Relaxed surfaces of Th2NiN3 (Immm)

Miller indices refer to the conventional cell with roughly a = 3.9 Å, b = 3.5 Å, c = 12.8 Å. A slab's termination, or an adsorbate's site, needn't be the most stable one. Unless it was free, the lattice is the bulk crystal's, which may come from another functional.

A (013) slab (48 N, 16 Ni and 32 Th atoms), relaxed in r2SCAN+rVV10:
96
Lattice="8.4103 0 0 -3.523 14.9835 0 0 0 26.4028" pbc="T T F"
N 1.635 2.374 8.283
N 0.788 6.138 8.255
N -0.127 9.866 8.283
N -0.973 13.63 8.255
Th 1.009 0.235 8.91
Th 0.154 4.032 8.884
Th -0.752 7.726 8.91
Th -1.608 11.524 8.884
N 5.989 3.356 9.153
N 5.116 7.117 9.25
N 4.227 10.848 9.153
N 3.354 14.609 9.25
Th 3.601 2.857 9.346
Th 2.812 6.598 9.311
Th 1.839 10.349 9.346
Th 1.051 14.09 9.311
Ni 6.567 1.61 9.382
Ni 5.607 5.208 9.357
Ni 4.806 9.102 9.382
Ni 3.845 12.7 9.357
N 2.879 0.687 10.497
N 1.994 4.438 10.469
N 1.117 8.178 10.497
N 0.233 11.93 10.469
N -0.284 1.884 10.684
N -1.114 5.646 10.672
N -2.046 9.376 10.684
N -2.875 13.137 10.672
Th 6.398 3.493 11.655
Th 5.514 7.209 11.65
Th 4.637 10.985 11.655
Th 3.752 14.7 11.65
Ni 4.396 1.041 11.836
N 3.955 2.902 11.783
Ni 3.519 4.783 11.83
N 3.093 6.672 11.757
Ni 2.634 8.533 11.836
N 2.193 10.394 11.783
Ni 1.757 12.275 11.83
N 1.332 14.164 11.757
Th 1.534 2.331 12.069
Th 0.682 6.089 12.059
Th -0.227 9.823 12.069
Th -1.079 13.581 12.059
N 0.711 0.181 13.223
N 5.874 1.397 13.181
N -0.159 3.9 13.221
N 5.005 5.116 13.18
N -1.051 7.672 13.223
N 4.113 8.888 13.181
N -1.92 11.392 13.221
N 3.243 12.608 13.18
Th 4.181 2.966 14.334
Th 3.272 6.699 14.343
Th 2.419 10.457 14.334
Th 1.51 14.191 14.343
Ni 2.197 0.513 14.573
N 1.761 2.395 14.619
Ni 1.32 4.256 14.566
N 0.86 6.117 14.646
Ni 0.435 8.005 14.573
N -0.001 9.887 14.619
Ni -0.442 11.748 14.566
N -0.901 13.609 14.646
Th 7.727 1.804 14.748
Th 5.966 9.296 14.748
Th 6.85 5.58 14.752
Th 5.089 13.072 14.752
N 5.999 3.413 15.719
N 5.067 7.143 15.731
N 4.238 10.905 15.719
N 3.306 14.635 15.731
N 3.721 0.859 15.934
N 2.836 4.61 15.905
N 1.96 8.35 15.934
N 1.075 12.102 15.905
Ni 0.109 0.089 17.046
Ni -0.852 3.687 17.021
Ni -1.653 7.581 17.046
Ni -2.613 11.178 17.021
Th 2.115 2.44 17.057
Th 1.142 6.19 17.092
Th 0.353 9.932 17.057
Th -0.62 13.682 17.092
N -0.273 1.941 17.25
N -1.162 5.671 17.153
N -2.035 9.433 17.25
N -2.923 13.163 17.153
Th 5.562 1.264 17.519
Th 4.706 5.062 17.493
Th 3.8 8.756 17.519
Th 2.944 12.554 17.493
N 4.081 2.923 18.12
N 3.166 6.651 18.148
N 2.319 10.415 18.12
N 1.404 14.142 18.148

A (013) slab (48 N, 16 Ni and 32 Th atoms), relaxed in r2SCAN+rVV10 with the first 48 atoms held:
96
Lattice="8.4103 0 0 -3.523 14.9835 0 0 0 25.2459" pbc="T T F"
Th 4.183 2.96 10.501
Th 3.3 6.704 10.498
Th 2.422 10.452 10.501
Th 1.538 14.196 10.498
Ni 2.198 0.519 10.701
N 1.758 2.39 10.7
Ni 1.319 4.261 10.7
N 0.878 6.136 10.7
Ni 0.436 8.011 10.701
N -0.003 9.882 10.7
Ni -0.443 11.752 10.7
N -0.884 13.628 10.7
Th 7.744 1.82 10.9
Th 6.866 5.567 10.903
Th 5.982 9.311 10.9
Th 5.104 13.059 10.903
N 3.738 0.883 12.029
N 2.863 4.621 12.031
N 1.977 8.375 12.029
N 1.101 12.113 12.031
N 5.99 3.379 12.06
N 5.104 7.133 12.057
N 4.228 10.871 12.06
N 3.343 14.625 12.057
Th 1.985 2.443 13.189
Th 1.101 6.187 13.186
Th 0.223 9.935 13.189
Th -0.661 13.679 13.186
Ni -0.001 0.002 13.389
N -0.44 1.873 13.389
Ni -0.88 3.744 13.388
N -1.321 5.619 13.389
Ni -1.762 7.494 13.389
N -2.202 9.365 13.389
Ni -2.641 11.235 13.388
N -3.083 13.111 13.389
Th 5.545 1.303 13.588
Th 4.667 5.05 13.591
Th 3.784 8.794 13.588
Th 2.906 12.542 13.591
N 1.54 0.366 14.717
N 3.791 2.862 14.748
N 0.664 4.104 14.72
N 2.906 6.616 14.746
N -0.222 7.858 14.717
N 2.03 10.354 14.748
N -1.098 11.596 14.72
N 1.144 14.108 14.746
Th 6.205 3.435 7.864
Th 5.326 7.182 7.863
Th 4.443 10.927 7.864
Th 3.565 14.674 7.863
N 2.888 6.605 8.05
N 1.127 14.097 8.05
N 3.782 2.869 8.052
N 2.021 10.36 8.052
Ni 4.327 1.015 8.2
Th 1.584 2.342 8.229
Ni 3.443 4.766 8.191
Th 0.692 6.103 8.234
Ni 2.566 8.506 8.2
Th -0.178 9.834 8.229
Ni 1.682 12.257 8.191
Th -1.069 13.595 8.234
N 0.573 0.139 9.228
N 6.089 1.437 9.231
N -0.279 3.884 9.243
N 5.218 5.174 9.231
N -1.189 7.63 9.228
N 4.328 8.929 9.231
N -2.04 11.376 9.243
N 3.456 12.665 9.231
N 5.696 1.339 15.864
N 4.811 5.083 15.865
N 3.934 8.83 15.864
N 3.05 12.575 15.865
Ni 5.351 3.229 16.014
Ni 4.467 6.983 16.014
Ni 3.59 10.721 16.014
Ni 2.705 14.475 16.014
Th -1.083 5.675 16.146
Th -2.845 13.167 16.146
Th -0.224 1.924 16.203
Th -1.985 9.416 16.203
Th 3.3 0.778 16.376
Th 2.421 4.52 16.378
Th 1.539 8.269 16.376
Th 0.66 12.012 16.378
N 6.816 3.575 16.96
N 0.972 6.159 17.034
N 5.932 7.326 16.959
N 5.055 11.066 16.96
N -0.79 13.651 17.034
N 4.171 14.818 16.959
N 1.85 2.41 17.051
N 0.088 9.902 17.051

A (015) slab (60 N, 20 Ni and 40 Th atoms), relaxed in r2SCAN+rVV10:
120
Lattice="12.233 0 0 -4.9714 13.5716 0 0 0 24.6365" pbc="T T F"
Th 8.018 2.221 7.89
Th 9.901 5.637 7.896
Th -0.584 9.007 7.89
Th 1.298 12.423 7.896
N 9.99 1.231 8.199
N 1.388 8.017 8.199
N 2.16 1.025 8.274
N 3.994 4.406 8.268
N -0.423 4.576 8.258
N 5.791 7.811 8.274
N 7.625 11.192 8.268
N 3.208 11.362 8.258
Ni 0.663 6.22 8.438
Ni 4.293 13.005 8.438
Ni 11.146 2.732 8.482
Ni 2.544 9.518 8.482
N 5.933 1.173 8.612
Th 2.027 3.289 8.625
N 7.766 4.579 8.607
Th 3.846 6.655 8.621
N -2.669 7.958 8.612
Th 5.658 10.074 8.625
N -0.837 11.365 8.607
Th -4.756 13.441 8.621
Th 3.706 0.196 9.742
Th 7.337 6.982 9.742
Th 5.52 3.592 9.764
Th -3.082 10.378 9.764
N -0.035 2.21 10.084
N 1.812 5.586 10.077
N 3.596 8.996 10.084
N 5.443 12.372 10.077
N 7.799 2.37 10.193
N 9.621 5.759 10.21
N -0.803 9.156 10.193
N 1.019 12.545 10.21
Ni 6.871 0.684 10.303
Ni 8.693 4.075 10.288
Ni -1.732 7.47 10.303
Ni 0.091 10.861 10.288
N 3.272 2.61 10.624
N 5.094 6.005 10.619
N 6.903 9.395 10.624
N -3.508 12.791 10.619
Th 9.948 1.206 10.726
Th -0.45 4.624 10.739
Th 1.346 7.991 10.726
Th 3.18 11.41 10.739
Th 1.282 1.501 11.908
Th 3.099 4.888 11.918
Th 4.913 8.286 11.908
Th 6.73 11.674 11.918
N 7.882 0.152 11.957
N 9.682 3.54 11.951
N -0.72 6.938 11.957
N 1.08 10.326 11.951
N 3.427 0.348 12.318
Ni 4.335 2.04 12.318
N 5.242 3.741 12.318
Ni 6.15 5.442 12.319
N 7.058 7.134 12.318
Ni 7.965 8.826 12.318
N -3.36 10.527 12.318
Ni -2.452 12.228 12.319
N 11.205 0.545 12.679
Th 7.386 2.594 12.719
N 0.803 3.943 12.686
Th 9.203 5.982 12.729
N 2.603 7.331 12.679
Th -1.217 9.38 12.719
N 4.433 10.728 12.686
Th 0.601 12.768 12.729
Th 10.935 2.858 13.898
Th 0.537 6.277 13.911
Th 2.333 9.644 13.898
Th 4.168 13.063 13.911
N 5.391 1.478 14.017
N 7.213 4.873 14.013
N 9.022 8.263 14.017
N -1.389 11.659 14.013
Ni 12.217 0.013 14.333
Ni 1.792 3.408 14.348
Ni 3.614 6.798 14.333
Ni 5.423 10.193 14.348
N 0.864 1.724 14.426
N 2.685 5.112 14.444
N 4.495 8.51 14.426
N 6.316 11.898 14.444
N 8.673 1.897 14.56
N -1.713 5.272 14.552
N 0.07 8.682 14.56
N 1.918 12.058 14.552
Th 3.148 0.501 14.895
Th 4.965 3.89 14.873
Th 6.779 7.287 14.895
Th -3.638 10.676 14.873
Th 6.639 0.827 16.015
N 2.719 2.904 16.03
Th 8.458 4.194 16.011
N 4.552 6.31 16.025
Th -1.963 7.613 16.015
N 6.35 9.689 16.03
Th -0.144 10.98 16.011
N -4.051 13.096 16.025
Ni 9.822 1.263 16.198
Ni -0.661 4.751 16.155
Ni 1.22 8.049 16.198
Ni 2.97 11.536 16.155
N 10.908 2.907 16.378
N 6.49 3.077 16.368
N 0.495 6.252 16.437
N 8.325 6.458 16.363
N 2.305 9.692 16.378
N -2.112 9.863 16.368
N 4.126 13.038 16.437
N -0.278 13.243 16.363
Th 0.584 1.845 16.74
Th 2.467 5.262 16.747
Th 4.215 8.631 16.74
Th 6.098 12.048 16.747

A (110) slab (48 N, 16 Ni and 32 Th atoms), relaxed in r2SCAN+rVV10:
96
Lattice="10.0165 0 0 -3.7807 13.0391 0 0 0 25.9947" pbc="T T F"
N 1.335 1.087 8.128
N -0.556 7.606 8.128
Th 3.094 0.197 9.083
Th 0.867 2.987 9.096
Th 1.204 6.717 9.083
Th -1.023 9.506 9.096
Ni 0.078 0.058 9.173
N 5.468 1.749 9.225
Th 7.208 3.424 9.207
N 2.964 4.925 9.223
Th 4.903 6.303 9.189
Ni -1.812 6.578 9.173
N 3.577 8.269 9.225
Th 5.318 9.944 9.207
N 1.074 11.444 9.223
Th 3.013 12.823 9.189
N 8.735 1.663 9.283
Ni 4.247 3.386 9.254
N -0.579 4.968 9.279
N 6.845 8.183 9.283
Ni 2.357 9.906 9.254
N -2.47 11.487 9.279
N 6.997 5.61 10.283
N 5.106 12.129 10.283
N 2.894 2.328 10.374
N 1.004 8.847 10.374
N 7.242 3.102 11.629
N 4.587 6.397 11.602
N 5.351 9.622 11.629
N 2.697 12.916 11.602
Th 8.737 1.204 11.718
Ni 1.841 1.468 11.699
Th 4.948 1.752 11.674
N 0.564 3.058 11.691
Th 2.762 4.491 11.661
Ni 5.926 4.761 11.689
Th -0.962 4.977 11.717
N 1.222 6.398 11.668
Th 6.846 7.724 11.718
Ni -0.049 7.988 11.699
Th 3.058 8.272 11.674
N -1.326 9.578 11.691
Th 0.871 11.011 11.661
Ni 4.035 11.28 11.689
Th -2.852 11.497 11.717
N -0.669 12.918 11.668
N 0.77 0.576 13.011
N 4.767 3.867 12.984
N -1.12 7.096 13.011
N 2.877 10.386 12.984
N 4.973 1.384 14.303
Th 0.589 2.691 14.321
Ni 3.696 2.975 14.296
Th 6.817 3.239 14.278
N 2.425 4.564 14.327
Th 4.609 5.985 14.278
Ni 7.738 6.202 14.305
Th 0.885 6.471 14.334
N 3.083 7.904 14.303
Th -1.301 9.21 14.321
Ni 1.806 9.494 14.296
Th 4.927 9.758 14.278
N 0.535 11.084 14.327
Th 2.719 12.505 14.278
Ni 5.847 12.721 14.305
Th -1.005 12.991 14.334
N 8.312 1.34 14.366
N -0.94 4.565 14.393
N 6.422 7.86 14.366
N -2.83 11.085 14.393
N 2.643 2.115 15.621
N 0.753 8.635 15.621
N 6.667 5.352 15.712
N 4.777 11.872 15.712
Ni 1.29 1.056 16.74
N 6.818 2.779 16.713
N 4.226 5.995 16.715
Ni -0.6 7.576 16.74
N 4.928 9.299 16.713
N 2.336 12.514 16.715
Th 8.345 1.018 16.788
N 0.07 2.693 16.77
Ni 5.459 4.385 16.823
Th -1.256 4.659 16.806
N 0.683 6.037 16.772
Th 6.455 7.538 16.788
N -1.821 9.213 16.77
Ni 3.569 10.904 16.823
Th -3.146 11.179 16.806
N -1.207 12.557 16.772
Th 4.67 1.456 16.899
Th 2.443 4.245 16.912
Th 2.779 7.976 16.899
Th 0.553 10.765 16.912
N 4.203 3.356 17.868
N 2.312 9.875 17.868

A (001) slab (24 N, 8 Ni and 16 Th atoms), relaxed in r2SCAN+rVV10:
48
Lattice="7.0221 0 0 3.5111 7.6961 0 0 0 26.0287" pbc="T T F"
N 0.002 0 7.89
N 3.513 0 7.89
N 3.512 3.846 7.851
N 7.023 3.846 7.851
Th 1.756 1.939 8.101
Th 5.267 1.939 8.101
Th 5.267 5.76 8.098
Th 8.778 5.76 8.098
N 3.511 1.909 9.829
N 7.022 1.909 9.829
N 3.51 5.786 9.821
N 7.021 5.786 9.821
Ni 0.001 0 9.892
Ni 3.512 0 9.892
Ni 3.512 3.847 9.895
Ni 7.023 3.847 9.895
Th 1.756 1.931 11.663
Th 5.267 1.931 11.663
Th 5.267 5.764 11.654
Th 8.778 5.764 11.654
N 0 0 11.953
N 3.511 0 11.953
N 3.511 3.846 11.976
N 7.022 3.846 11.976
N 1.756 1.923 14.076
N 5.267 1.923 14.076
N 5.267 5.773 14.052
N 8.778 5.773 14.052
Th 3.511 3.855 14.375
Th 7.022 3.855 14.375
Th 3.511 7.688 14.366
Th 7.022 7.688 14.366
Ni 1.755 1.923 16.136
Ni 5.266 1.923 16.136
Ni 5.266 5.772 16.134
Ni 8.777 5.772 16.134
N 1.756 0.014 16.2
N 5.267 0.014 16.2
N 1.756 3.833 16.207
N 5.267 3.833 16.207
Th 3.511 3.859 17.931
Th 7.022 3.859 17.931
Th 3.51 7.68 17.927
Th 7.022 7.68 17.927
N 1.754 1.923 18.139
N 5.265 1.923 18.139
N 5.266 5.774 18.178
N 8.777 5.774 18.178
